Relaxed point defects in Ga2Al4O9 (P-3c1)

Each is one defect in a periodic cell, named by the atoms that it adds and removes. Nearby atoms may have rearranged, and its site needn't be the most stable one. Unless it was free, the lattice is the bulk crystal's, which may come from another functional.

One interstitial Fe atom (Al32FeGa16O72, charge +1, atomic moments summing to 2.9 μB), loosely relaxed in r2SCAN:
121
Lattice="9.669 0 0 4.8345 8.3736 0 0 0 13.1524" pbc="T T T"
Al 4.832 2.793 0.233
Al 9.658 2.842 0.237
Al 7.304 6.961 0.228
Al 12.054 6.95 0.241
O 3.102 0.119 1.082
O 7.858 0.104 1.103
O 0.981 1.504 1.091
O 5.783 1.454 1.08
O 3.192 2.64 1.074
O 8.014 2.628 1.089
O 5.524 4.287 1.076
O 10.365 4.316 1.077
O 3.396 5.633 1.085
O 8.231 5.617 1.074
O 5.656 6.77 1.09
O 10.423 6.814 1.079
Ga 2.42 4.191 1.907
Ga 7.256 4.192 1.908
Ga 9.669 8.372 1.907
Ga 9.654 0.001 2.213
Al 2.437 1.41 2.438
Al 7.223 1.411 2.444
Al 4.841 5.557 2.442
Al 9.671 5.583 2.442
O 1.543 0.022 3.334
O 6.365 0.003 3.296
O 4.072 1.327 3.289
O 8.873 1.332 3.341
O 1.654 2.861 3.293
O 6.483 2.87 3.291
O 3.947 4.183 3.288
O 8.783 4.189 3.286
O 6.489 5.515 3.293
O 11.323 5.513 3.285
O 4.079 7.02 3.34
O 8.906 7.05 3.285
Al 4.835 2.793 4.136
Al 9.672 2.811 4.143
Al 7.268 6.97 4.141
Al 12.068 6.971 4.144
Ga 4.834 0.005 4.672
Ga 2.421 4.187 4.671
Ga 7.252 4.186 4.672
Ga 0.001 0 4.821
O 5.599 1.561 5.496
O 10.443 1.57 5.516
O 3.389 2.748 5.496
O 8.221 2.753 5.5
O 5.521 4.067 5.495
O 10.357 4.075 5.495
O 8.021 5.744 5.495
O 12.847 5.743 5.5
O 5.809 6.92 5.516
O 10.633 6.933 5.497
O 7.942 8.255 5.497
O 12.759 8.258 5.516
Al 2.44 1.403 6.332
Al 7.239 1.411 6.333
Al 4.832 5.562 6.332
Al 9.671 5.583 6.334
Al 4.837 2.792 6.812
Al 9.676 2.812 6.813
Al 7.269 6.964 6.813
Al 12.068 6.972 6.814
O 1.749 0.116 7.63
O 6.566 0.12 7.649
O 8.699 1.454 7.631
O 1.661 2.632 7.647
O 6.287 5.622 7.646
O 4.065 6.805 7.631
O 3.875 1.442 7.65
O 6.487 2.631 7.652
O 4.151 4.3 7.652
O 8.988 4.307 7.652
O 11.118 5.627 7.651
O 8.908 6.813 7.651
Ga 0.004 0.001 8.323
Ga 2.418 4.188 8.476
Ga 7.256 4.188 8.475
Ga 9.674 8.37 8.475
Al 2.44 1.404 9.003
Al 7.24 1.405 9.006
Al 4.835 5.563 9.004
Al 9.673 5.582 9.011
O 10.429 1.355 9.806
O 5.635 7.042 9.805
O 12.964 8.353 9.812
O 5.603 1.324 9.862
O 3.185 2.862 9.862
O 8.02 2.86 9.853
O 5.725 4.186 9.86
O 10.561 4.192 9.858
O 3.184 5.513 9.853
O 8.024 5.505 9.856
O 10.436 7.047 9.857
O 8.143 8.372 9.85
Al 4.837 2.792 10.705
Al 9.666 2.818 10.705
Al 7.285 6.964 10.702
Al 12.071 6.964 10.708
Ga 4.853 8.372 10.932
Ga 4.84 0.002 11.24
Ga 2.419 4.183 11.24
Ga 7.253 4.183 11.238
O 6.653 8.27 12.044
O 4.086 1.56 12.068
O 8.85 1.608 12.057
O 11.112 2.741 12.062
O 6.277 2.758 12.073
O 4.143 4.058 12.069
O 8.984 4.088 12.071
O 6.493 5.748 12.058
O 11.315 5.735 12.072
O 8.726 6.921 12.066
O 13.525 6.869 12.056
O 11.407 8.255 12.064
Al 2.454 1.424 12.905
Al 7.204 1.415 12.919
Al 4.85 5.532 12.91
Al 9.676 5.582 12.914
Fe 0.002 0.001 13.146

One interstitial Fe atom (Al32FeGa16O72, charge +3, atomic moments summing to 1 μB), loosely relaxed in r2SCAN:
121
Lattice="9.669 0 0 4.8345 8.3736 0 0 0 13.1524" pbc="T T T"
Al 9.679 2.784 0.217
Al 7.261 6.966 0.217
Al 12.09 6.968 0.217
O 3.105 0.138 1.084
O 7.92 0.118 1.079
O 0.996 1.448 1.081
O 5.691 1.467 1.105
O 7.998 2.601 1.084
O 3.277 2.703 1.106
O 5.561 4.19 1.097
O 10.327 4.288 1.09
O 3.418 5.605 1.086
O 8.238 5.652 1.088
O 5.609 6.784 1.079
O 10.463 6.781 1.091
Ga 7.355 4.211 1.896
Ga 12.013 4.249 1.902
Ga 9.652 8.265 1.903
Ga 4.842 8.366 1.9
Fe 4.841 2.786 2.187
Al 7.315 1.322 2.448
Al 4.871 5.654 2.446
Al 2.344 1.37 2.454
Al 9.675 5.573 2.459
O 8.925 1.317 3.286
O 4.056 1.43 3.276
O 6.391 2.771 3.27
O 1.677 2.882 3.292
O 4.078 4.129 3.27
O 8.765 4.168 3.299
O 6.511 5.475 3.291
O 11.346 5.487 3.302
O 8.915 7.059 3.301
O 13.738 7.051 3.285
O 6.364 8.351 3.287
O 11.176 8.365 3.291
Al 9.667 2.774 4.159
Al 7.255 6.979 4.159
Al 12.106 6.966 4.159
Al 4.839 2.775 4.483
Ga 7.29 4.233 4.739
Ga 12.03 4.177 4.741
Ga 9.706 8.307 4.736
Ga 4.842 8.364 4.697
O 10.438 1.557 5.492
O 8.188 2.726 5.478
O 10.32 4.058 5.506
O 12.885 5.707 5.479
O 8.043 5.771 5.507
O 5.817 6.92 5.493
O 10.666 6.887 5.506
O 12.773 8.241 5.492
O 7.954 8.282 5.48
O 5.587 1.514 5.564
O 3.371 2.767 5.564
O 5.564 4.058 5.561
Al 2.407 1.384 6.37
Al 7.267 1.371 6.37
Al 4.85 5.587 6.369
Al 9.676 5.573 6.378
Al 9.669 2.78 6.836
Al 7.261 6.974 6.836
Al 12.098 6.964 6.836
Al 4.842 2.781 6.981
O 1.735 0.106 7.651
O 6.578 0.097 7.659
O 3.866 1.423 7.685
O 8.712 1.428 7.65
O 1.648 2.619 7.657
O 6.506 2.616 7.685
O 4.154 4.306 7.684
O 8.987 4.293 7.658
O 6.297 5.627 7.657
O 11.13 5.615 7.658
O 4.078 6.809 7.65
O 8.913 6.81 7.658
Ga 7.27 4.192 8.483
Ga 12.076 4.178 8.482
Ga 9.683 8.348 8.484
Ga 4.842 8.363 8.476
Al 2.415 1.373 9.024
Al 7.274 1.384 9.025
Al 4.835 5.587 9.024
Al 9.676 5.573 9.033
O 5.609 1.302 9.841
O 3.177 2.856 9.84
O 5.74 4.187 9.84
O 0.776 1.314 9.869
O 8.033 2.852 9.867
O 10.561 4.178 9.872
O 3.185 5.509 9.866
O 8.027 5.505 9.872
O 5.605 7.037 9.869
O 10.442 7.035 9.873
O 8.142 8.358 9.869
O 12.98 8.367 9.87
Al 4.842 2.782 10.545
Al 9.679 2.782 10.695
Al 7.258 6.967 10.696
Al 12.093 6.97 10.695
Ga 7.279 4.183 11.216
Ga 12.079 4.19 11.216
Ga 9.673 8.345 11.217
Ga 4.843 8.363 11.21
O 4.037 1.544 12.021
O 6.32 2.703 12.018
O 4.172 4.099 12.019
O 8.945 1.547 12.078
O 11.16 2.748 12.101
O 8.99 4.056 12.085
O 6.489 5.703 12.098
O 11.333 5.735 12.085
O 8.707 6.927 12.085
O 13.53 6.951 12.079
O 6.557 8.222 12.078
O 11.383 8.27 12.1
Al 2.399 1.342 12.863
Al 7.312 1.386 12.861
Al 4.819 5.617 12.864
Al 9.676 5.574 12.897
Al 4.846 2.785 13.058

One interstitial Ag atom (AgAl32Ga16O72, charge +1), loosely relaxed in r2SCAN:
121
Lattice="9.669 0 0 4.8345 8.3736 0 0 0 13.1524" pbc="T T T"
Ag 4.909 0.035 0.006
Al 9.663 2.806 0.242
Al 12.137 6.95 0.249
Al 7.193 6.964 0.248
Al 4.823 2.873 0.259
O 7.898 0.136 1.075
O 0.932 1.461 1.085
O 3.172 2.624 1.081
O 8.029 2.658 1.082
O 5.527 4.345 1.089
O 10.348 4.286 1.086
O 3.389 5.613 1.089
O 8.222 5.654 1.082
O 5.562 6.834 1.086
O 2.976 0.091 1.187
O 5.809 1.615 1.231
O 10.524 6.722 1.201
Ga 9.64 0.016 1.916
Ga 7.25 4.21 1.92
Ga 12.077 4.188 1.921
Ga 4.795 0.01 2.282
Al 2.363 1.407 2.461
Al 7.245 1.442 2.466
Al 4.824 5.595 2.451
Al 9.678 5.561 2.464
O 1.497 0.012 3.326
O 8.887 1.338 3.293
O 6.487 2.895 3.338
O 11.303 2.873 3.296
O 3.939 4.194 3.29
O 8.771 4.196 3.295
O 6.475 5.53 3.291
O 11.318 5.503 3.331
O 13.716 7.06 3.287
O 6.365 0.038 3.366
O 4.01 1.345 3.376
O 8.898 7.019 3.372
Al 9.654 2.802 4.143
Al 4.823 2.828 4.16
Al 7.213 6.98 4.16
Al 12.088 6.977 4.156
Ga 9.653 0.012 4.68
Ga 7.238 4.199 4.684
Ga 12.071 4.198 4.683
Ga 4.82 0.013 4.861
O 5.592 1.584 5.534
O 10.414 1.573 5.499
O 3.368 2.767 5.513
O 8.21 2.759 5.503
O 5.503 4.089 5.511
O 10.337 4.076 5.503
O 7.993 5.749 5.513
O 12.843 5.755 5.507
O 5.78 6.939 5.507
O 10.629 6.929 5.531
O 7.906 8.267 5.532
O 12.764 8.265 5.509
Al 2.381 1.424 6.339
Al 7.262 1.416 6.341
Al 4.819 5.595 6.349
Al 9.648 5.569 6.341
Al 4.824 2.829 6.826
Al 9.653 2.803 6.816
Al 7.212 6.981 6.826
Al 12.091 6.972 6.823
O 6.569 0.128 7.633
O 3.843 1.467 7.633
O 8.881 6.813 7.634
O 1.705 0.133 7.651
O 8.692 1.459 7.655
O 1.63 2.644 7.655
O 6.479 2.646 7.656
O 4.135 4.321 7.665
O 8.969 4.308 7.659
O 6.264 5.638 7.664
O 11.105 5.631 7.654
O 4.058 6.823 7.66
Ga 4.821 0.012 8.305
Ga 9.653 0.011 8.479
Ga 7.234 4.199 8.483
Ga 12.07 4.2 8.482
Al 2.381 1.423 9.004
Al 7.257 1.415 9.009
Al 4.819 5.593 9.022
Al 9.65 5.57 9.007
O 8.151 0.01 9.828
O 5.567 1.367 9.796
O 3.158 2.892 9.835
O 7.992 5.506 9.839
O 10.452 7.053 9.798
O 8.088 8.352 9.79
O 10.426 1.339 9.873
O 8 2.866 9.878
O 5.705 4.198 9.873
O 10.539 4.205 9.875
O 12.839 5.526 9.871
O 5.583 7.055 9.869
Al 4.797 2.829 10.704
Al 9.66 2.804 10.714
Al 7.215 6.952 10.704
Al 12.109 6.997 10.698
Ga 4.794 0.006 10.884
Ga 9.669 0.009 11.244
Ga 7.23 4.184 11.248
Ga 12.071 4.214 11.248
O 11.551 8.32 11.942
O 3.947 1.653 11.96
O 8.656 6.824 11.979
O 8.931 1.572 12.076
O 6.256 2.738 12.091
O 11.098 2.786 12.078
O 4.134 4.106 12.083
O 8.957 4.062 12.078
O 6.457 5.738 12.08
O 11.305 5.781 12.086
O 13.555 6.93 12.081
O 6.569 8.262 12.083
Al 2.355 1.436 12.914
Al 7.313 1.444 12.908
Al 9.656 5.535 12.919
Al 4.83 5.595 12.924

One interstitial Ag atom (AgAl32Ga16O72, charge +3, atomic moments summing to 1.9 μB), relaxed in r2SCAN:
121
Lattice="9.669 0 0 4.8345 8.3736 0 0 0 13.1524" pbc="T T T"
Ag 4.821 0.012 0.004
Al 4.8 2.903 0.245
Al 7.162 6.922 0.247
Al 12.169 6.956 0.246
Al 9.654 2.804 0.252
O 3.059 0.058 1.142
O 7.904 0.145 1.071
O 0.95 1.45 1.09
O 5.747 1.519 1.135
O 3.163 2.616 1.074
O 8.002 2.646 1.092
O 5.521 4.34 1.078
O 10.346 4.314 1.091
O 3.384 5.614 1.079
O 8.229 5.648 1.075
O 5.557 6.83 1.079
O 10.495 6.832 1.135
Ga 9.648 0.007 1.932
Ga 7.233 4.206 1.933
Ga 12.081 4.197 1.936
Ga 4.817 0.01 2.374
Al 2.364 1.444 2.488
Al 7.287 1.422 2.486
Al 9.643 5.54 2.488
Al 4.821 5.594 2.459
O 1.532 0.008 3.289
O 8.914 1.333 3.295
O 6.462 2.861 3.289
O 11.297 2.896 3.297
O 3.93 4.197 3.285
O 8.753 4.176 3.296
O 6.476 5.519 3.285
O 11.303 5.537 3.289
O 13.726 7.064 3.284
O 6.393 0.045 3.368
O 4.005 1.357 3.371
O 8.898 7.003 3.371
Al 4.821 2.833 4.164
Al 9.655 2.802 4.161
Al 7.212 6.974 4.164
Al 12.098 6.974 4.163
Ga 9.656 0.012 4.692
Ga 7.24 4.197 4.692
Ga 12.071 4.197 4.693
Ga 4.822 0.012 4.925
O 5.598 1.588 5.531
O 10.419 1.573 5.498
O 3.372 2.767 5.509
O 8.21 2.756 5.498
O 5.506 4.088 5.498
O 10.338 4.078 5.499
O 7.993 5.751 5.51
O 12.843 5.754 5.498
O 5.784 6.941 5.498
O 10.633 6.924 5.53
O 7.903 8.269 5.531
O 12.767 8.262 5.509
Al 2.382 1.429 6.337
Al 7.269 1.416 6.338
Al 4.821 5.594 6.338
Al 9.648 5.564 6.338
Al 4.83 2.833 6.825
Al 9.656 2.803 6.825
Al 7.208 6.982 6.825
Al 12.095 6.968 6.825
O 6.575 0.128 7.631
O 3.844 1.472 7.631
O 8.88 6.809 7.631
O 1.711 0.135 7.653
O 8.694 1.457 7.664
O 1.634 2.644 7.663
O 6.484 2.646 7.652
O 4.14 4.319 7.664
O 8.971 4.31 7.664
O 6.267 5.642 7.664
O 11.105 5.63 7.653
O 4.058 6.824 7.664
Ga 4.821 0.012 8.237
Ga 9.656 0.012 8.469
Ga 7.237 4.2 8.469
Ga 12.075 4.2 8.468
Al 2.379 1.423 8.999
Al 7.265 1.424 8.998
Al 4.822 5.596 9.002
Al 9.656 5.565 8.999
O 5.579 1.395 9.79
O 10.472 7.041 9.792
O 8.084 8.353 9.793
O 8.111 0.017 9.873
O 10.42 1.334 9.877
O 3.174 2.86 9.873
O 8.001 2.878 9.877
O 5.724 4.221 9.866
O 10.548 4.201 9.877
O 3.18 5.502 9.866
O 8.014 5.537 9.874
O 5.562 7.065 9.867
Al 9.656 2.805 10.702
Al 4.834 2.858 10.674
Al 7.189 6.977 10.676
Al 12.113 6.955 10.674
Ga 4.825 0.015 10.789
Ga 9.662 0.021 11.23
Ga 7.242 4.193 11.229
Ga 12.064 4.202 11.228
O 3.981 1.566 12.027
O 8.729 6.881 12.026
O 11.418 8.341 12.02
O 8.919 1.57 12.083
O 6.248 2.751 12.087
O 11.092 2.784 12.083
O 4.13 4.085 12.071
O 8.955 4.059 12.083
O 6.474 5.753 12.071
O 11.314 5.782 12.088
O 13.527 6.95 12.072
O 6.573 8.255 12.091
Al 2.307 1.442 12.916
Al 7.314 1.477 12.915
Al 9.676 5.496 12.917
Al 4.821 5.595 12.91

One interstitial Ag atom (AgAl32Ga16O72, charge -1), loosely relaxed in r2SCAN:
121
Lattice="9.669 0 0 4.8345 8.3736 0 0 0 13.1524" pbc="T T T"
Al 4.822 2.797 0.211
Al 9.668 2.79 0.203
Al 7.251 6.964 0.211
Al 12.097 6.983 0.21
O 3.128 2.69 0.949
O 3.095 0.133 0.992
O 8.011 0.129 0.955
O 0.96 1.44 1.045
O 5.819 1.439 0.992
O 8.017 2.634 1.045
O 10.357 4.298 1.045
O 8.191 5.553 0.951
O 10.423 6.799 0.992
O 5.505 4.295 1.051
O 3.384 5.644 1.051
O 5.612 6.807 1.051
Ga 9.671 8.372 1.795
Ga 2.424 4.2 1.876
Ga 7.236 4.187 1.876
Ga 4.84 8.361 1.877
Al 2.382 1.431 2.366
Al 7.297 1.406 2.369
Al 9.656 5.534 2.368
Al 4.833 5.583 2.407
O 4.035 1.573 2.989
O 8.713 6.895 2.997
O 11.416 8.287 3.005
O 8.94 1.331 3.233
O 11.297 2.889 3.233
O 8.769 4.15 3.232
O 1.568 0.01 3.276
O 6.478 2.824 3.276
O 3.923 4.236 3.253
O 6.455 5.466 3.253
O 11.292 5.538 3.276
O 4.119 7.045 3.253
Al 4.79 2.803 4.082
Al 9.669 2.79 4.095
Al 7.265 6.932 4.083
Al 12.111 7.014 4.086
Ag 4.809 0.011 4.277
Ga 7.235 4.161 4.627
Ga 12.074 4.213 4.626
Ga 4.865 8.37 4.627
O 3.372 2.757 5.409
O 8.012 5.726 5.409
O 12.792 8.261 5.409
O 10.434 1.565 5.46
O 8.228 2.742 5.459
O 5.511 4.085 5.47
O 10.349 4.065 5.46
O 12.871 5.743 5.472
O 5.792 6.914 5.47
O 5.655 1.63 5.662
O 10.676 6.851 5.656
O 7.845 8.263 5.665
Al 4.836 5.581 6.308
Al 7.357 1.392 6.358
Al 2.372 1.484 6.36
Al 9.615 5.497 6.358
Ga 9.685 8.369 6.59
Al 9.67 2.791 6.766
Al 4.85 2.871 6.831
Al 12.152 6.922 6.83
Al 7.174 6.951 6.832
O 8.79 1.49 7.641
O 1.567 2.679 7.641
O 8.981 4.203 7.64
O 4.129 4.351 7.633
O 6.253 5.586 7.633
O 4.123 6.809 7.632
O 1.712 0.126 7.703
O 6.919 0.106 7.658
O 3.701 1.751 7.665
O 6.506 2.639 7.701
O 11.12 5.607 7.699
O 8.719 6.517 7.662
Ga 9.656 0.012 8.474
Ga 2.413 4.17 8.473
Ga 7.268 4.191 8.473
Ga 4.826 0.001 8.74
Al 2.393 1.426 8.996
Al 7.285 1.399 8.995
Al 9.654 5.549 8.996
Al 4.834 5.582 8.992
O 5.712 4.188 9.845
O 3.187 5.519 9.844
O 5.601 7.039 9.846
O 3.281 0.029 9.904
O 8.162 0.004 9.881
O 5.633 1.328 9.903
O 10.435 1.332 9.866
O 3.164 2.881 9.882
O 8.02 2.855 9.866
O 10.547 4.185 9.865
O 8.008 5.488 9.881
O 10.418 7.017 9.903
Al 4.835 2.811 10.696
Al 9.667 2.791 10.692
Al 7.232 6.969 10.696
Al 12.101 6.966 10.694
Ga 9.666 0.002 11.229
Ga 7.253 4.186 11.229
Ga 12.083 4.183 11.229
Ga 9.669 8.373 11.339
O 4.066 1.571 12.048
O 8.907 1.569 12.043
O 11.105 2.742 12.041
O 6.287 2.757 12.05
O 4.155 4.082 12.041
O 8.99 4.06 12.041
O 6.472 5.745 12.042
O 11.329 5.735 12.049
O 8.69 6.923 12.048
O 13.542 6.92 12.042
O 11.413 8.252 12.049
O 6.552 8.254 12.05
Al 2.403 1.405 12.869
Al 7.265 1.402 12.871
Al 4.834 5.582 12.885
Al 9.667 5.565 12.87

One interstitial Ag atom (AgAl32Ga16O72, atomic moments summing to 0.9 μB), loosely relaxed in r2SCAN:
121
Lattice="9.669 0 0 4.8345 8.3736 0 0 0 13.1524" pbc="T T T"
Al 4.837 2.793 0.238
Al 9.637 2.853 0.239
Al 12.054 6.922 0.239
Al 7.324 6.978 0.238
O 3.115 0.127 1.134
O 5.784 1.455 1.086
O 3.206 2.643 1.086
O 8.006 2.634 1.134
O 5.523 4.281 1.086
O 10.359 4.314 1.099
O 3.39 5.618 1.132
O 8.23 5.623 1.1
O 10.427 6.813 1.099
O 7.832 0.083 1.183
O 0.994 1.558 1.187
O 5.686 6.74 1.182
Ga 4.846 0.002 1.921
Ga 2.416 4.181 1.921
Ga 7.25 4.196 1.921
Ga 0.001 0 2.173
Al 2.437 1.413 2.455
Al 7.231 1.405 2.455
Al 4.842 5.559 2.454
Al 9.672 5.583 2.451
O 1.542 0.019 3.348
O 6.354 0.008 3.323
O 4.075 1.331 3.304
O 8.885 1.325 3.348
O 1.667 2.871 3.325
O 6.483 2.862 3.304
O 3.953 4.183 3.303
O 8.787 4.19 3.298
O 6.49 5.498 3.323
O 11.32 5.514 3.299
O 4.083 7.031 3.348
O 8.907 7.046 3.299
Al 4.837 2.792 4.141
Al 9.673 2.809 4.144
Al 7.269 6.969 4.144
Al 12.073 6.971 4.144
Ga 4.837 0.003 4.675
Ga 2.421 4.186 4.676
Ga 7.252 4.187 4.675
Ga 0.003 0.001 4.788
O 5.596 1.563 5.496
O 10.441 1.567 5.515
O 3.393 2.748 5.496
O 8.219 2.755 5.497
O 5.52 4.064 5.495
O 10.354 4.078 5.498
O 8.026 5.743 5.498
O 12.846 5.739 5.497
O 5.809 6.924 5.514
O 10.633 6.927 5.498
O 7.948 8.254 5.496
O 12.764 8.257 5.514
Al 2.442 1.405 6.325
Al 7.234 1.411 6.324
Al 4.834 5.559 6.324
Al 9.671 5.583 6.343
Al 4.836 2.791 6.812
Al 9.679 2.819 6.809
Al 7.273 6.957 6.808
Al 12.061 6.972 6.809
O 1.758 0.12 7.604
O 6.543 0.125 7.62
O 3.877 1.444 7.645
O 8.689 1.459 7.604
O 1.673 2.646 7.621
O 6.483 2.635 7.645
O 4.149 4.296 7.645
O 6.292 5.602 7.619
O 4.064 6.795 7.604
O 8.988 4.308 7.651
O 11.116 5.628 7.65
O 8.908 6.811 7.65
Ga 0.004 0.002 8.236
Ga 7.258 4.191 8.484
Ga 12.082 4.188 8.484
Ga 9.672 8.368 8.484
Al 2.447 1.411 8.992
Al 7.224 1.413 8.991
Al 4.835 5.548 8.99
Al 9.67 5.582 9.024
O 10.42 1.401 9.718
O 5.677 7.018 9.718
O 12.909 8.32 9.719
O 3.328 0.002 9.822
O 8.006 2.879 9.822
O 3.174 5.492 9.821
O 5.605 1.329 9.866
O 3.185 2.856 9.866
O 5.718 4.188 9.865
O 10.552 4.183 9.859
O 8.019 5.517 9.858
O 10.439 7.045 9.858
Al 4.837 2.792 10.718
Al 9.642 2.815 10.718
Al 12.076 6.938 10.719
Al 7.291 6.99 10.718
Ga 4.829 8.364 10.752
Ga 7.258 4.201 11.256
Ga 12.074 4.181 11.256
Ga 9.681 8.364 11.256
O 4.122 1.562 12.081
O 8.734 1.833 12.054
O 11.11 2.726 12.077
O 6.26 2.788 12.081
O 4.128 4.03 12.081
O 8.98 4.155 12.077
O 11.255 5.698 12.075
O 6.479 5.766 12.077
O 13.388 6.652 12.052
O 8.782 6.894 12.075
O 6.895 8.268 12.053
O 11.424 8.257 12.078
Al 2.487 1.424 12.917
Al 7.196 1.441 12.917
Al 4.828 5.514 12.917
Al 9.673 5.583 12.936
Ag 0.011 0.008 12.966

One interstitial Ag atom (AgAl32Ga16O72, charge +2, atomic moments summing to 0.9 μB), loosely relaxed in r2SCAN:
121
Lattice="9.669 0 0 4.8345 8.3736 0 0 0 13.1524" pbc="T T T"
Ag 4.82 0.012 0.006
Al 9.655 2.793 0.248
Al 4.804 2.892 0.216
Al 7.175 6.934 0.254
Al 12.14 6.94 0.281
O 7.902 0.134 1.083
O 0.951 1.443 1.076
O 5.769 1.526 1.122
O 3.174 2.611 1.063
O 8.008 2.639 1.091
O 5.526 4.331 1.076
O 10.349 4.273 1.099
O 3.392 5.602 1.094
O 8.222 5.64 1.087
O 5.562 6.826 1.086
O 3.032 0.063 1.158
O 10.526 6.73 1.228
Ga 9.651 0.006 1.926
Ga 2.418 4.174 1.934
Ga 7.24 4.2 1.927
Ga 9.673 8.321 2.331
Al 2.383 1.407 2.462
Al 7.278 1.416 2.473
Al 9.679 5.531 2.488
Al 4.824 5.582 2.457
O 8.909 1.326 3.293
O 6.473 2.857 3.296
O 11.312 2.862 3.294
O 3.942 4.18 3.286
O 8.765 4.172 3.299
O 6.477 5.511 3.29
O 11.323 5.493 3.338
O 13.727 7.052 3.29
O 6.359 8.372 3.302
O 6.395 0.031 3.371
O 4.032 1.323 3.354
O 8.903 6.988 3.388
Al 4.827 2.813 4.153
Al 9.664 2.791 4.152
Al 7.215 6.966 4.165
Al 12.103 6.963 4.169
Ga 9.659 0.007 4.685
Ga 7.242 4.19 4.687
Ga 12.075 4.191 4.691
Ga 4.818 0.009 4.897
O 5.597 1.582 5.53
O 10.417 1.568 5.498
O 3.374 2.758 5.503
O 8.212 2.751 5.497
O 5.508 4.083 5.499
O 10.339 4.072 5.505
O 7.992 5.745 5.517
O 12.847 5.75 5.511
O 5.785 6.936 5.503
O 10.633 6.926 5.536
O 7.903 8.266 5.532
O 12.771 8.26 5.512
Al 2.381 1.426 6.337
Al 7.267 1.414 6.338
Al 4.824 5.592 6.344
Al 9.648 5.565 6.343
Al 4.828 2.833 6.822
Al 9.652 2.807 6.821
Al 7.21 6.984 6.827
Al 12.095 6.972 6.828
O 6.572 0.132 7.632
O 3.842 1.473 7.628
O 6.485 2.654 7.647
O 8.879 6.816 7.634
O 1.706 0.138 7.653
O 8.692 1.461 7.662
O 1.63 2.648 7.653
O 4.138 4.326 7.66
O 8.969 4.315 7.665
O 6.265 5.646 7.667
O 11.102 5.639 7.661
O 4.059 6.83 7.666
Ga 4.82 0.017 8.267
Ga 9.652 0.018 8.48
Ga 7.234 4.207 8.478
Ga 12.07 4.207 8.473
Al 2.374 1.435 8.996
Al 7.262 1.432 9
Al 4.813 5.607 9.014
Al 9.651 5.585 9.012
O 5.574 1.411 9.776
O 3.154 2.905 9.827
O 10.445 7.076 9.811
O 8.083 8.368 9.794
O 8.118 0.026 9.865
O 10.418 1.346 9.875
O 7.999 2.886 9.875
O 5.712 4.226 9.866
O 10.536 4.219 9.88
O 8.004 5.541 9.869
O 12.835 5.534 9.872
O 5.568 7.072 9.872
Al 9.653 2.817 10.708
Al 4.798 2.867 10.678
Al 7.2 6.984 10.692
Al 12.094 6.989 10.704
Ga 4.807 0.079 10.834
Ga 9.66 0.022 11.241
Ga 7.236 4.201 11.241
Ga 12.06 4.222 11.234
O 3.952 1.669 11.938
O 8.708 6.872 12.043
O 11.446 8.334 12.009
O 8.914 1.574 12.08
O 6.255 2.758 12.079
O 11.085 2.795 12.072
O 4.128 4.124 12.068
O 8.951 4.068 12.09
O 6.469 5.76 12.076
O 11.304 5.786 12.104
O 13.526 6.957 12.09
O 6.575 8.265 12.084
Al 2.337 1.458 12.885
Al 7.301 1.464 12.913
Al 9.674 5.506 12.95
Al 4.821 5.606 12.918
